Relaxed crystal structures

VWB2 (I41md), relaxed in r2SCAN:
{"group": "I4_1md", "cell": {"a": 3.059, "c": 16.507}, "sites": [["V", "4a", 0, 0, 0.198], ["W", "4a", 0, 0, 0.8015], ["B", "4a", 0, 0, 0.3469], ["B", "4a", 0, 0, 0.6583]]}

Ta3WBe5B3 (P-6m2), relaxed in r2SCAN:
{"group": "P-6m2", "cell": {"a": 6.563, "c": 3.204}, "sites": [["W", "1a", 0, 0, 0], ["Ta", "3j", 0.5028, 0.4972, 0], ["Be", "3k", 0.1622, 0.8378, 0.5], ["Be", "1d", "1/3", "2/3", 0.5], ["Be", "1f", "2/3", "1/3", 0.5], ["B", "3k", 0.8339, 0.1661, 0.5]]}

TaBeB (I41md), relaxed in r2SCAN:
{"group": "I4_1md", "cell": {"a": 3.249, "c": 11.211}, "sites": [["Ta", "4a", 0, 0, 0], ["Be", "4a", 0, 0, 0.4165], ["B", "4a", 0, 0, 0.5831]]}

TaBeB (P42mc), relaxed in r2SCAN:
{"group": "P4_2mc", "cell": {"a": 3.247, "c": 11.227}, "sites": [["Ta", "2a", 0, 0, 0], ["Ta", "2c", 0, 0.5, 0.7505], ["Be", "2b", 0.5, 0.5, 0.9169], ["B", "2b", 0.5, 0.5, 0.0834], ["Be", "2c", 0, 0.5, 0.1668], ["B", "2c", 0, 0.5, 0.3333]]}
